Relaxed structures from a DFT study of S at the (11-23)[1-100] symmetric tilt grain boundary in hcp Ru

They can include metastable forms and reference structures, such as a clean host or a free molecule. Learned potentials proposed many of the starting structures, and made any amorphous part.

A slab (Ru156S, net moment 0.8 μB), relaxed in r2SCAN with the first 21 atoms held:
157
Lattice="7.0255 -5.8839 0 7.0255 5.8839 0 0 0 37.92" pbc="T T F"
Ru 7.97 -4.627 17.519
Ru 5.629 1.257 17.519
Ru 10.313 1.257 17.519
Ru 7.13 -2.144 17.993
Ru 4.789 3.74 17.993
Ru 9.473 3.74 17.993
Ru 3.472 0.247 18.628
Ru 8.156 0.247 18.628
Ru 12.84 0.247 18.628
Ru 4.683 -3.158 19.201
Ru 9.366 -3.158 19.201
Ru 7.024 2.726 19.201
Ru 1.205 0.25 19.782
Ru 5.889 0.25 19.782
Ru 10.573 0.25 19.782
Ru 6.915 -2.14 20.409
Ru 4.573 3.744 20.409
Ru 9.257 3.744 20.409
Ru 6.074 -4.626 20.891
Ru 3.732 1.258 20.891
Ru 8.415 1.258 20.891
Ru 7.197 -2.757 6.491
Ru 4.855 3.127 6.491
Ru 9.539 3.127 6.491
Ru 3.278 -0.302 6.943
Ru 7.962 -0.302 6.943
Ru 12.645 -0.302 6.943
Ru 4.871 -3.678 7.36
Ru 9.554 -3.678 7.36
Ru 7.213 2.206 7.36
Ru 5.604 -1.213 7.781
Ru 10.288 -1.213 7.781
Ru 7.946 4.671 7.781
Ru 7.219 -4.616 8.257
Ru 4.878 1.268 8.257
Ru 9.561 1.268 8.257
Ru 3.307 -2.156 8.791
Ru 7.99 -2.157 8.791
Ru 5.649 3.727 8.791
Ru 2.5 0.327 9.254
Ru 7.184 0.327 9.254
Ru 11.867 0.327 9.254
Ru 5.635 -3.075 9.743
Ru 10.319 -3.075 9.743
Ru 7.977 2.809 9.743
Ru 4.867 -0.603 10.242
Ru 9.55 -0.603 10.242
Ru 7.208 5.281 10.242
Ru 7.973 -4.014 10.745
Ru 5.631 1.87 10.745
Ru 10.315 1.87 10.745
Ru 2.511 -1.544 11.229
Ru 7.194 -1.544 11.229
Ru 11.878 -1.544 11.229
Ru 3.299 0.928 11.701
Ru 7.982 0.928 11.701
Ru 12.666 0.928 11.701
Ru 4.856 -2.476 12.199
Ru 9.539 -2.476 12.199
Ru 7.197 3.408 12.199
Ru 0.956 0.012 12.697
Ru 5.64 0.012 12.697
Ru 10.323 0.012 12.697
Ru 7.192 -3.4 13.188
Ru 4.85 2.484 13.188
Ru 9.534 2.484 13.188
Ru 3.294 -0.926 13.672
Ru 7.977 -0.926 13.672
Ru 12.661 -0.926 13.672
Ru 2.52 1.545 14.162
Ru 7.204 1.546 14.162
Ru 11.887 1.545 14.162
Ru 5.639 -1.873 14.659
Ru 10.322 -1.873 14.659
Ru 7.98 4.011 14.659
Ru 7.189 -5.273 15.127
Ru 4.847 0.611 15.127
Ru 9.531 0.611 15.127
Ru 7.988 -2.779 15.607
Ru 5.646 3.105 15.607
Ru 10.33 3.105 15.607
Ru 2.512 -0.327 16.122
Ru 7.196 -0.327 16.122
Ru 11.88 -0.327 16.122
Ru 5.647 -3.752 16.641
Ru 3.305 2.131 16.642
Ru 7.989 2.131 16.642
Ru 4.848 -1.286 17.17
Ru 9.532 -1.286 17.171
Ru 7.19 4.598 17.17
Ru 4.513 -1.283 21.236
Ru 9.198 -1.284 21.234
Ru 6.856 4.599 21.236
Ru 8.396 -3.752 21.765
Ru 6.054 2.133 21.764
Ru 10.739 2.133 21.766
Ru 2.166 -0.326 22.285
Ru 6.849 -0.325 22.285
Ru 11.532 -0.325 22.284
Ru 6.061 -2.778 22.798
Ru 3.719 3.106 22.798
Ru 8.402 3.106 22.797
Ru 6.857 -5.274 23.284
Ru 4.515 0.61 23.282
Ru 9.198 0.611 23.285
Ru 3.725 -1.868 23.749
Ru 8.407 -1.868 23.748
Ru 6.066 4.017 23.745
Ru 2.161 1.551 24.238
Ru 6.844 1.551 24.237
Ru 11.528 1.552 24.239
Ru 1.387 -0.916 24.733
Ru 6.069 -0.918 24.732
Ru 10.751 -0.916 24.728
Ru 6.852 -3.393 25.221
Ru 4.51 2.493 25.217
Ru 9.194 2.493 25.218
Ru 3.726 0.008 25.718
Ru 8.405 0.006 25.716
Ru 13.091 0.006 25.714
Ru 4.509 -2.479 26.219
Ru 9.192 -2.478 26.215
Ru 6.853 3.405 26.209
Ru 1.384 0.931 26.69
Ru 6.066 0.936 26.685
Ru 10.745 0.933 26.687
Ru 2.167 -1.533 27.176
Ru 6.839 -1.538 27.185
Ru 11.525 -1.536 27.169
Ru 6.072 -4.008 27.676
Ru 3.733 1.877 27.678
Ru 8.423 1.878 27.677
Ru 4.499 -0.589 28.161
Ru 9.194 -0.595 28.174
Ru 6.853 5.291 28.167
Ru 3.727 -3.075 28.686
Ru 8.392 -3.07 28.66
Ru 6.059 2.81 28.661
Ru 2.165 0.319 29.137
Ru 6.877 0.339 29.102
Ru 11.553 0.299 29.095
Ru 6.088 -2.127 29.642
Ru 10.763 -2.151 29.665
Ru 8.429 3.748 29.651
Ru 6.813 -4.617 30.135
Ru 4.482 1.286 30.124
Ru 9.156 1.274 30.136
Ru 3.699 -1.189 30.586
Ru 8.423 -1.186 30.555
Ru 6.062 4.694 30.557
Ru 9.156 -3.699 30.972
Ru 6.848 2.198 30.98
Ru 4.512 -3.746 31.062
Ru 1.343 -0.276 31.436
Ru 10.776 -0.263 31.404
Ru 6.092 -0.239 31.445
S 4.896 -1.964 32.437
